Relaxed crystal structures

SmRuSi (P4/nmm), relaxed in r2SCAN:
{"group": "P4/nmm", "origin": 2, "cell": {"a": 4.211, "c": 6.779}, "sites": [["Sm", "2c", 0.25, 0.25, 0.319], ["Ru", "2a", 0.75, 0.25, 0], ["Si", "2c", 0.25, 0.25, 0.823]]}

CaZrSi (P4/nmm), relaxed in r2SCAN:
{"group": "P4/nmm", "origin": 2, "cell": {"a": 4.381, "c": 7.661}, "sites": [["Ca", "2c", 0.25, 0.25, 0.3536], ["Zr", "2a", 0.75, 0.25, 0], ["Si", "2c", 0.25, 0.25, 0.7705]]}
